Relaxed point defects in NdTbCs2Te4 (Pmma)

Each is one defect in a periodic cell, named by the atoms that it adds and removes. Nearby atoms may have rearranged, and its site needn't be the most stable one. Unless it was free, the lattice is the bulk crystal's, which may come from another functional.

Tb in place of one Te atom (Cs16Nd8Tb9Te31, charge +1, atomic moments summing to 1.6 μB), relaxed in r2SCAN:
64
Lattice="0 9.2055 -7.9725 0 -9.2055 -7.9725 -17.853 0 0" pbc="T T T"
Nd -17.811 0 -15.905
Nd -8.9 0 -15.936
Cs -13.341 0 -13.289
Te -7.196 -0.001 -13.229
Te -1.475 -0.001 -13.109
Tb -0.107 -2.78 -12.26
Tb -0.107 2.78 -12.26
Tb -8.906 -2.303 -11.96
Tb -8.906 2.302 -11.96
Te -16.101 -4.661 -10.722
Te -10.605 -4.596 -10.667
Tb -17.114 0 -10.744
Te -10.615 0 -10.677
Cs -4.438 0 -10.665
Te -10.605 4.596 -10.667
Te -16.101 4.661 -10.722
Cs -4.431 -4.572 -10.604
Cs -4.432 4.57 -10.604
Te -1.453 -2.118 -9.505
Te -1.453 2.118 -9.505
Te -7.179 -2.288 -9.361
Te -7.178 2.288 -9.362
Cs -13.305 -6.91 -9.313
Te -7.179 -6.882 -9.325
Te -1.715 -6.884 -9.281
Cs -13.334 -2.309 -9.276
Cs -13.334 2.309 -9.276
Cs -13.305 6.91 -9.313
Te -7.181 6.881 -9.324
Te -1.715 6.884 -9.28
Nd -8.9 -4.589 -7.956
Nd -17.806 -4.52 -8.049
Nd -8.919 0.001 -7.965
Nd -17.805 4.519 -8.049
Nd -8.901 4.587 -7.956
Nd -0.075 -0.001 -7.474
Cs -4.565 -2.187 -6.713
Cs -4.565 2.186 -6.714
Te -16.062 6.844 -6.65
Te -10.626 -6.897 -6.595
Cs -4.46 -6.92 -6.599
Te -16.062 -6.844 -6.65
Te -10.63 -2.297 -6.573
Te -10.632 2.297 -6.572
Te -10.626 6.896 -6.595
Cs -4.461 6.92 -6.599
Te -16.074 -2.313 -6.514
Te -16.074 2.312 -6.515
Te -1.857 -4.33 -5.442
Te -1.856 4.329 -5.442
Cs -13.313 -4.609 -5.301
Te -7.187 -4.597 -5.251
Cs -13.333 0.001 -5.28
Cs -13.312 4.607 -5.302
Te -7.187 4.596 -5.251
Te -7.23 0 -5.231
Te -1.881 0 -5.014
Tb -8.905 -2.31 -3.963
Tb -8.905 2.31 -3.963
Tb 0.001 -2.24 -3.892
Tb 0.001 2.24 -3.893
Te -16.107 0 -2.665
Te -10.601 0 -2.692
Cs -4.529 0.001 -2.522

Tb in place of one Te atom (Cs16Nd8Tb9Te31, charge +3), relaxed in r2SCAN:
64
Lattice="0 9.2055 -7.9725 0 -9.2055 -7.9725 -17.853 0 0" pbc="T T T"
Nd -8.828 0.001 -15.928
Te -2.157 0.021 -13.533
Cs -13.142 0 -13.283
Te -7.167 0.002 -13.207
Tb -0.025 -3.256 -12.031
Tb -0.037 3.237 -12.037
Tb -8.893 -2.305 -11.948
Tb -17.68 -0.009 -11.924
Tb -8.893 2.307 -11.946
Te -10.639 -4.597 -10.651
Cs -4.508 -4.514 -10.655
Te -10.62 0.001 -10.658
Cs -4.507 4.515 -10.655
Te -10.639 4.598 -10.65
Te -15.917 -4.892 -10.555
Cs -4.528 0.001 -10.618
Te -15.926 4.879 -10.564
Te -1.242 -2.046 -9.593
Te -1.247 2.04 -9.587
Te -7.185 -6.858 -9.364
Te -1.705 -6.79 -9.361
Te -1.707 6.794 -9.358
Te -7.182 6.861 -9.363
Cs -13.21 -2.332 -9.269
Te -7.202 -2.28 -9.343
Cs -13.211 2.333 -9.27
Te -7.201 2.282 -9.342
Cs -13.204 -6.992 -9.181
Cs -13.206 6.986 -9.184
Nd -17.757 -4.574 -7.978
Nd -8.917 -4.588 -7.96
Nd -17.762 4.572 -7.981
Nd -8.915 4.591 -7.96
Nd -8.943 0.001 -7.937
Nd -17.822 -0.002 -7.54
Cs -4.613 -6.732 -6.711
Cs -4.665 -2.177 -6.693
Cs -4.667 2.178 -6.696
Cs -4.609 6.745 -6.704
Te -10.586 -6.925 -6.574
Te -10.663 -2.305 -6.582
Te -10.663 2.308 -6.583
Te -10.587 6.925 -6.576
Te -16.014 -2.303 -6.539
Te -16.018 2.305 -6.542
Te -16.253 -7.085 -6.309
Te -16.259 7.084 -6.306
Te -1.842 -4.169 -5.496
Te -1.842 4.169 -5.496
Cs -13.257 -4.641 -5.311
Cs -13.256 4.642 -5.311
Te -7.227 -4.564 -5.24
Cs -13.267 0.001 -5.2
Te -7.245 0.002 -5.227
Te -7.226 4.567 -5.241
Te -1.774 -0.002 -5.147
Tb -8.94 -2.304 -3.961
Tb -8.941 2.306 -3.962
Tb -17.785 -2.152 -3.894
Tb -17.784 2.146 -3.895
Te -16.09 -0.003 -2.571
Te -10.588 0 -2.648
Cs -4.547 0.002 -2.564
Nd -0.161 0.003 -0.033

Tb in place of one Te atom (Cs16Nd8Tb9Te31, charge +5), relaxed in r2SCAN:
64
Lattice="0 9.2055 -7.9725 0 -9.2055 -7.9725 -17.853 0 0" pbc="T T T"
Cs -13.047 0 -13.642
Te -7.209 0 -13.317
Tb -17.624 -2.721 -12.174
Tb -17.624 2.72 -12.174
Tb -8.923 -2.301 -12.01
Tb -8.923 2.3 -12.01
Te -16.039 -0.001 -11.824
Te -10.631 0 -10.756
Cs -4.667 0 -10.759
Te -16.06 -4.722 -10.723
Te -10.653 -4.578 -10.746
Cs -4.594 -4.602 -10.656
Te -10.653 4.578 -10.746
Cs -4.594 4.602 -10.656
Te -16.06 4.722 -10.724
Te -1.485 -2.027 -9.646
Te -1.484 2.027 -9.646
Cs -13.179 -6.907 -9.365
Te -7.287 -6.828 -9.376
Cs -13.178 -2.304 -9.415
Te -7.174 -2.278 -9.405
Cs -13.177 2.303 -9.415
Te -7.174 2.278 -9.405
Te -7.287 6.828 -9.376
Cs -13.179 6.906 -9.365
Te -1.756 -6.921 -9.264
Te -1.756 6.92 -9.263
Tb -17.008 -0.001 -9.226
Nd -0.058 -4.565 -8.071
Nd -0.057 4.565 -8.071
Nd -8.956 -4.533 -8.021
Nd -8.927 0 -8.015
Nd -8.956 4.533 -8.021
Nd -1.097 0.002 -7.1
Te -16.133 -6.794 -6.82
Te -16.476 -1.965 -6.765
Te -16.475 1.965 -6.766
Te -16.132 6.794 -6.819
Te -10.61 -6.847 -6.654
Cs -4.709 -6.823 -6.684
Te -10.609 6.847 -6.654
Cs -4.708 6.822 -6.684
Te -10.695 -2.263 -6.646
Cs -4.755 -2.315 -6.624
Te -10.696 2.263 -6.647
Cs -4.755 2.315 -6.624
Cs -13.261 -4.546 -5.43
Cs -13.284 0 -5.384
Cs -13.261 4.545 -5.429
Te -7.255 -4.583 -5.291
Te -1.733 -4.526 -5.345
Te -7.248 0 -5.257
Te -1.733 4.524 -5.345
Te -7.255 4.582 -5.29
Te -2.197 0 -4.499
Tb -8.973 -2.302 -4.023
Tb -8.973 2.301 -4.023
Tb -0.089 -2.306 -3.876
Tb -0.088 2.305 -3.875
Te -16.115 -0.001 -2.85
Te -10.663 -0.001 -2.757
Cs -4.851 0 -2.268
Nd -17.66 -0.001 -0.281
Nd -8.952 0 -0.057

Tb in place of one Te atom (Cs16Nd8Tb9Te31, charge -1, atomic moments summing to 1.5 μB), loosely relaxed in r2SCAN:
64
Lattice="0 9.2055 -7.9725 0 -9.2055 -7.9725 -17.853 0 0" pbc="T T T"
Nd -8.872 -0.002 -15.94
Cs -13.026 -0.002 -13.478
Te -7.173 -0.002 -13.217
Te -1.482 0.001 -13.017
Tb -16.3 0.002 -12.123
Tb -8.89 -2.31 -11.948
Tb -8.889 2.306 -11.95
Tb -0.227 -2.711 -11.809
Tb -0.229 2.713 -11.809
Te -10.617 -4.595 -10.665
Te -10.612 -0.001 -10.694
Te -10.616 4.59 -10.667
Te -16.132 -4.744 -10.59
Cs -4.482 -4.628 -10.599
Cs -4.428 0 -10.625
Cs -4.481 4.63 -10.599
Te -16.132 4.745 -10.591
Te -7.155 -2.28 -9.352
Te -7.155 2.279 -9.354
Te -7.148 -6.91 -9.327
Te -1.728 -6.936 -9.311
Cs -13.419 -2.288 -9.327
Cs -13.42 2.285 -9.327
Te -7.149 6.905 -9.328
Te -1.726 6.939 -9.31
Cs -13.368 -6.9 -9.24
Te -1.817 -2.366 -9.224
Te -1.817 2.368 -9.223
Cs -13.369 6.9 -9.24
Nd -17.777 0.001 -8.133
Nd -17.837 -9.203 -7.971
Nd -8.879 -4.576 -7.973
Nd -8.941 -0.001 -7.969
Nd -8.879 4.571 -7.973
Nd -17.849 -4.644 -7.893
Nd -17.848 4.647 -7.893
Te -10.595 -6.865 -6.614
Cs -4.427 -6.936 -6.571
Te -16.096 -2.285 -6.606
Te -10.663 -2.314 -6.588
Cs -4.527 -2.212 -6.632
Cs -4.527 2.211 -6.631
Te -16.097 2.287 -6.606
Te -10.663 2.311 -6.586
Te -10.594 6.861 -6.612
Cs -4.427 6.935 -6.572
Te -16.136 -6.951 -6.375
Te -16.135 6.955 -6.376
Te -1.659 0.001 -5.387
Cs -13.381 -4.605 -5.255
Te -7.183 -4.592 -5.251
Te -1.831 -4.404 -5.309
Cs -13.367 -0.001 -5.291
Te -1.829 4.408 -5.308
Cs -13.382 4.605 -5.255
Te -7.183 4.59 -5.25
Te -7.25 -0.002 -5.25
Tb -8.921 -2.31 -3.968
Tb -17.849 -2.219 -3.986
Tb -17.85 2.222 -3.986
Tb -8.92 2.306 -3.968
Te -10.627 -0.002 -2.675
Cs -4.438 -0.001 -2.724
Te -16.097 0.002 -2.647

Tb in place of one Te atom (Cs16Nd8Tb9Te31, charge -3), loosely relaxed in r2SCAN:
64
Lattice="0 9.2055 -7.9725 0 -9.2055 -7.9725 -17.853 0 0" pbc="T T T"
Cs -13.369 -0.131 -13.22
Te -1.804 -0.062 -13.186
Te -7.214 0.005 -13.236
Tb -8.914 -2.3 -11.964
Tb -0.012 -2.312 -11.954
Tb -8.936 2.301 -11.967
Tb -0.104 2.296 -12.047
Te -16.145 -4.619 -10.702
Te -10.639 -4.589 -10.699
Cs -4.42 -4.573 -10.665
Te -16.145 0.006 -10.719
Te -10.633 -0.01 -10.664
Te -16.151 4.594 -10.717
Te -10.638 4.61 -10.664
Cs -4.399 -0.035 -10.59
Cs -4.394 4.635 -10.59
Cs -13.408 -6.907 -9.46
Te -7.184 -6.906 -9.351
Te -1.84 -6.905 -9.428
Cs -13.465 2.301 -9.361
Te -7.168 2.301 -9.356
Cs -13.493 -2.358 -9.279
Te -1.686 -2.4 -9.308
Te -7.184 -2.312 -9.343
Te -1.747 2.298 -9.342
Te -7.182 6.91 -9.345
Cs -13.492 6.96 -9.28
Te -1.682 7.004 -9.307
Nd -8.941 -9.199 -7.972
Nd -8.941 -4.615 -7.97
Nd -17.835 -0.062 -8.007
Nd -8.918 0.007 -7.975
Nd -8.917 4.592 -7.975
Nd -17.839 4.664 -8.005
Nd -17.793 -4.873 -7.853
Nd -17.789 -8.929 -7.84
Cs -4.391 -2.306 -6.658
Cs -4.395 6.901 -6.658
Tb -15.853 -6.907 -6.601
Te -10.709 -6.907 -6.598
Cs -4.387 -6.906 -6.634
Te -16.124 -2.325 -6.581
Te -10.659 -2.286 -6.606
Te -16.135 2.302 -6.634
Te -10.682 2.301 -6.606
Cs -4.412 2.301 -6.621
Te -16.124 6.923 -6.579
Te -10.658 6.883 -6.609
Te -7.206 -4.612 -5.26
Cs -13.463 0.004 -5.334
Te -7.205 0 -5.263
Te -1.708 0.006 -5.293
Cs -13.463 4.595 -5.335
Te -7.202 4.6 -5.263
Te -1.713 4.595 -5.291
Cs -13.372 -4.477 -5.249
Te -1.799 -4.545 -5.217
Tb -8.913 -2.308 -3.991
Tb -0.01 -2.291 -3.979
Tb -17.847 2.301 -3.954
Tb -8.928 2.301 -3.994
Te -16.152 0.017 -2.726
Te -10.635 -0.016 -2.725
Cs -4.416 -0.033 -2.689

Tb in place of one Te atom (Cs16Nd8Tb9Te31, charge +2, atomic moments summing to 0.4 μB), relaxed in r2SCAN:
64
Lattice="0 9.2055 -7.9725 0 -9.2055 -7.9725 -17.853 0 0" pbc="T T T"
Nd -8.845 0.001 -15.927
Nd -0.148 0.004 -15.933
Te -2.06 0.032 -13.451
Cs -13.206 0.001 -13.212
Te -7.163 0.002 -13.21
Tb -0.001 -3.212 -11.997
Tb -0.017 3.185 -12.004
Tb -8.895 -2.303 -11.946
Tb -8.895 2.305 -11.944
Tb -17.561 -0.013 -11.778
Te -10.621 0 -10.666
Te -10.644 -4.596 -10.649
Cs -4.482 -4.517 -10.646
Cs -4.496 0 -10.623
Cs -4.481 4.518 -10.644
Te -10.645 4.598 -10.649
Te -15.948 -4.915 -10.537
Te -15.961 4.897 -10.548
Te -1.367 -2.122 -9.565
Te -1.377 2.119 -9.557
Te -7.175 -6.873 -9.364
Te -1.707 -6.822 -9.367
Te -1.708 6.828 -9.363
Te -7.173 6.876 -9.361
Cs -13.322 -2.281 -9.298
Te -7.191 -2.287 -9.341
Cs -13.324 2.28 -9.299
Te -7.191 2.289 -9.341
Cs -13.226 -7.009 -9.157
Cs -13.232 6.999 -9.162
Nd -17.788 -4.583 -7.966
Nd -8.916 -4.593 -7.956
Nd -17.794 4.582 -7.97
Nd -8.916 4.596 -7.955
Nd -8.946 0.001 -7.943
Nd -17.669 0 -7.769
Cs -4.579 -6.756 -6.703
Cs -4.599 -2.172 -6.715
Cs -4.601 2.173 -6.716
Cs -4.572 6.772 -6.693
Te -10.608 -6.921 -6.566
Te -10.675 -2.308 -6.582
Te -10.676 2.31 -6.583
Te -10.611 6.923 -6.568
Te -16.017 -2.351 -6.536
Te -16.018 2.353 -6.538
Te -16.222 -7.052 -6.329
Te -16.232 7.053 -6.324
Te -1.843 -4.23 -5.457
Te -1.844 4.229 -5.457
Cs -13.275 -4.649 -5.3
Te -1.701 -0.002 -5.293
Cs -13.273 4.65 -5.3
Te -7.208 -4.571 -5.238
Cs -13.294 0.002 -5.22
Te -7.238 0 -5.231
Te -7.206 4.574 -5.24
Tb -8.938 -2.309 -3.966
Tb -8.938 2.311 -3.968
Tb -17.808 -2.142 -3.941
Tb -17.807 2.135 -3.941
Te -10.599 0 -2.668
Te -16.116 -0.003 -2.578
Cs -4.504 0.002 -2.622

Tb in place of one Te atom (Cs16Nd8Tb9Te31, charge +4, atomic moments summing to 0.8 μB), relaxed in r2SCAN:
64
Lattice="0 9.2055 -7.9725 0 -9.2055 -7.9725 -17.853 0 0" pbc="T T T"
Nd -8.829 0.001 -15.931
Te -2.177 0.028 -13.516
Cs -13.093 0 -13.3
Te -7.164 0.002 -13.211
Tb -0.069 -3.321 -12.06
Tb -0.088 3.3 -12.068
Tb -8.893 -2.302 -11.952
Tb -17.703 -0.008 -11.954
Tb -8.892 2.304 -11.951
Te -10.635 -4.592 -10.653
Cs -4.552 -4.535 -10.658
Te -10.615 0.001 -10.66
Cs -4.553 4.536 -10.658
Te -10.634 4.593 -10.652
Te -15.934 -4.9 -10.579
Cs -4.57 0 -10.607
Te -15.948 4.883 -10.59
Te -1.162 -2.01 -9.635
Te -1.171 2.005 -9.629
Te -7.187 -6.862 -9.365
Te -7.183 6.865 -9.364
Te -1.696 -6.779 -9.342
Cs -13.172 -2.335 -9.267
Te -7.205 -2.281 -9.347
Cs -13.173 2.335 -9.268
Te -7.205 2.282 -9.347
Te -1.697 6.782 -9.337
Cs -13.159 -6.978 -9.198
Cs -13.162 6.971 -9.202
Nd -17.735 -4.559 -7.992
Nd -8.915 -4.586 -7.962
Nd -17.741 4.554 -7.995
Nd -8.913 4.589 -7.962
Nd -8.947 0.001 -7.938
Nd -17.775 -0.001 -7.507
Cs -4.657 -6.736 -6.707
Cs -4.72 -2.173 -6.677
Cs -4.718 2.176 -6.678
Cs -4.65 6.751 -6.699
Te -10.58 -6.92 -6.58
Te -10.663 -2.306 -6.582
Te -10.662 2.308 -6.583
Te -10.581 6.922 -6.582
Te -16.006 -2.318 -6.523
Te -16.008 2.318 -6.524
Te -16.274 -7.123 -6.226
Te -16.28 7.125 -6.224
Te -1.851 -4.12 -5.519
Te -1.85 4.121 -5.515
Cs -13.222 -4.641 -5.306
Cs -13.221 4.642 -5.307
Te -7.23 -4.564 -5.241
Cs -13.239 0.002 -5.202
Te -7.262 0.001 -5.221
Te -1.775 -0.001 -5.152
Te -7.229 4.568 -5.243
Tb -8.944 -2.306 -3.96
Tb -8.945 2.309 -3.962
Tb -17.779 -2.112 -3.879
Tb -17.776 2.104 -3.879
Te -10.588 0 -2.648
Cs -4.576 0.002 -2.573
Te -16.074 -0.003 -2.53
Nd -0.189 0.003 -0.047

Tb in place of one Te atom (Cs16Nd8Tb9Te31, charge -2, atomic moments summing to 0.7 μB), relaxed in r2SCAN:
64
Lattice="0 9.2055 -7.9725 0 -9.2055 -7.9725 -17.853 0 0" pbc="T T T"
Cs -13.326 -0.145 -13.214
Te -7.214 0.005 -13.239
Te -1.777 -0.049 -13.189
Tb -8.911 -2.298 -11.964
Tb -8.933 2.302 -11.965
Tb -0.149 2.299 -11.95
Tb -0.006 -2.32 -11.946
Te -16.147 -4.631 -10.697
Te -10.63 -4.585 -10.704
Cs -4.438 -4.573 -10.665
Te -16.155 0.005 -10.718
Te -10.623 -0.006 -10.661
Te -16.159 4.603 -10.712
Te -10.629 4.607 -10.662
Cs -4.434 -0.039 -10.585
Cs -4.427 4.638 -10.588
Cs -13.339 -6.906 -9.471
Te -7.179 -6.906 -9.354
Te -1.828 -6.904 -9.441
Cs -13.447 2.302 -9.362
Te -7.167 2.3 -9.36
Te -1.709 -2.38 -9.325
Cs -13.473 -2.338 -9.284
Te -7.185 -2.314 -9.346
Te -1.776 2.301 -9.296
Cs -13.472 6.939 -9.284
Te -7.18 6.91 -9.346
Te -1.705 6.982 -9.322
Nd -8.93 -4.613 -7.976
Nd -17.84 -0.059 -7.994
Nd -8.909 0.009 -7.975
Nd -8.908 4.591 -7.976
Nd -17.84 4.662 -7.994
Nd -17.829 -8.996 -7.883
Nd -17.832 -4.807 -7.893
Cs -4.416 -2.303 -6.662
Cs -4.421 6.898 -6.662
Tb -15.868 -6.915 -6.608
Te -10.692 -6.909 -6.607
Cs -4.418 -6.905 -6.646
Te -16.132 -2.32 -6.576
Te -10.645 -2.282 -6.608
Te -16.131 2.301 -6.64
Te -10.673 2.3 -6.605
Cs -4.431 2.3 -6.614
Te -16.132 6.919 -6.574
Te -10.645 6.878 -6.611
Te -7.209 -4.61 -5.265
Cs -13.443 0.002 -5.33
Te -7.209 -0.002 -5.265
Te -1.706 -0.003 -5.292
Cs -13.444 4.597 -5.332
Te -7.204 4.599 -5.265
Te -1.706 4.603 -5.293
Te -1.775 -4.555 -5.217
Cs -13.33 -4.464 -5.24
Tb -8.911 -2.31 -3.988
Tb -0.006 -2.282 -3.968
Tb -17.851 2.302 -3.979
Tb -8.925 2.3 -3.993
Te -16.153 0.029 -2.72
Te -10.629 -0.022 -2.727
Cs -4.436 -0.032 -2.691
Nd -8.928 0.005 -0.005

Tb in place of one Cs atom (Cs15Nd8Tb9Te32, charge +2), relaxed in r2SCAN:
64
Lattice="0 9.2055 -7.9725 0 -9.2055 -7.9725 -17.853 0 0" pbc="T T T"
Nd -17.728 -0.003 -15.932
Tb -13.232 -0.003 -13.259
Te -7.372 -0.003 -13.209
Te -1.567 -0.003 -13.211
Tb -17.687 -2.288 -11.973
Tb -9.086 -2.295 -11.969
Tb -17.683 2.281 -11.973
Tb -9.084 2.293 -11.969
Te -15.739 -0.003 -10.888
Te -11.05 0 -10.879
Te -16.113 -4.648 -10.677
Te -10.685 -4.641 -10.678
Te -16.111 4.643 -10.677
Te -10.684 4.637 -10.677
Cs -4.458 -4.596 -10.637
Cs -4.447 -0.003 -10.628
Cs -4.455 4.59 -10.637
Cs -13.404 -6.954 -9.453
Cs -13.404 6.95 -9.453
Te -7.339 -2.282 -9.384
Te -1.585 -2.301 -9.378
Te -7.341 2.28 -9.38
Te -1.582 2.293 -9.378
Te -7.27 -6.911 -9.293
Te -1.66 -6.915 -9.294
Te -7.272 6.908 -9.292
Te -1.66 6.91 -9.296
Cs -13.403 -2.44 -9.222
Cs -13.405 2.437 -9.221
Nd -17.757 -4.611 -7.976
Nd -9.013 -4.582 -7.994
Nd -17.759 -0.003 -7.957
Nd -17.755 4.608 -7.975
Nd -9.013 4.578 -7.994
Nd -9.013 -0.003 -7.919
Cs -4.45 -2.368 -6.684
Cs -4.448 2.364 -6.685
Cs -4.457 -6.965 -6.612
Te -16.094 -2.31 -6.582
Te -10.7 -2.31 -6.582
Te -16.094 2.302 -6.582
Te -10.699 2.306 -6.582
Cs -4.456 6.96 -6.612
Te -15.728 -7.106 -6.499
Te -11.069 -7.112 -6.493
Te -15.738 7.095 -6.503
Te -11.071 7.11 -6.496
Te -7.324 -4.681 -5.289
Te -1.609 -4.683 -5.286
Cs -13.397 -0.001 -5.317
Te -7.232 -0.002 -5.319
Te -1.692 -0.003 -5.333
Te -7.326 4.68 -5.289
Te -1.612 4.675 -5.286
Cs -13.403 -4.49 -5.247
Cs -13.403 4.486 -5.248
Tb -17.851 -2.306 -3.987
Tb -8.943 -2.306 -3.982
Tb -17.851 2.3 -3.987
Tb -8.942 2.303 -3.982
Te -16.157 -0.003 -2.75
Te -10.642 -0.002 -2.744
Cs -4.457 -0.002 -2.659
Nd -9.04 -0.001 -0.003

Tb in place of one Cs atom (Cs15Nd8Tb9Te32, charge +1, atomic moments summing to 0.5 μB), loosely relaxed in r2SCAN:
64
Lattice="0 9.2055 -7.9725 0 -9.2055 -7.9725 -17.853 0 0" pbc="T T T"
Nd -17.819 -0.012 -15.929
Tb -12.418 -0.014 -13.231
Te -7.287 0.008 -13.217
Te -1.687 -0.007 -13.228
Tb -17.801 -2.3 -11.969
Tb -8.985 -2.307 -11.962
Tb -17.798 2.277 -11.966
Tb -8.924 2.355 -11.928
Te -15.986 -0.012 -10.78
Te -16.16 -4.641 -10.687
Te -10.669 -4.603 -10.673
Te -10.793 0.028 -10.738
Te -16.16 4.624 -10.687
Te -10.656 4.607 -10.681
Cs -4.455 -4.592 -10.646
Cs -4.428 -0.007 -10.63
Cs -4.441 4.583 -10.647
Cs -13.462 -6.927 -9.374
Te -7.233 -2.293 -9.36
Te -1.69 -2.322 -9.358
Te -1.693 2.302 -9.355
Cs -13.456 6.919 -9.365
Te -7.23 -6.885 -9.332
Te -1.739 -6.921 -9.327
Cs -13.467 -2.368 -9.272
Te -7.257 2.297 -9.335
Cs -13.457 2.361 -9.273
Te -7.222 6.884 -9.337
Te -1.738 6.9 -9.327
Nd -17.815 -4.652 -7.956
Nd -8.944 -4.537 -8.016
Nd -17.811 -0.01 -8.018
Nd -17.817 4.629 -7.955
Nd -8.969 4.59 -7.967
Nd -8.976 -0.003 -7.939
Cs -4.443 -2.323 -6.656
Cs -4.447 2.319 -6.652
Te -15.978 -6.993 -6.558
Cs -4.448 -6.924 -6.628
Te -16.127 -2.315 -6.594
Te -10.707 -2.315 -6.609
Te -16.131 2.291 -6.591
Te -10.705 2.321 -6.596
Cs -4.453 6.916 -6.621
Te -15.983 6.971 -6.556
Te -10.848 7.032 -6.584
Te -10.849 -7.039 -6.543
Cs -13.458 -4.569 -5.276
Te -7.282 -4.617 -5.288
Te -1.698 -4.647 -5.268
Cs -13.442 -0.002 -5.302
Te -7.259 -0.005 -5.286
Te -1.724 -0.009 -5.309
Cs -13.461 4.558 -5.283
Te -7.267 4.625 -5.259
Te -1.703 4.627 -5.268
Tb -8.97 -2.296 -3.986
Tb -0.032 -2.305 -3.994
Tb -8.958 2.312 -3.998
Tb -0.036 2.286 -3.994
Te -16.178 -0.006 -2.726
Te -10.643 0.01 -2.71
Cs -4.448 -0.001 -2.684
Nd -8.871 -0.005 -0.066
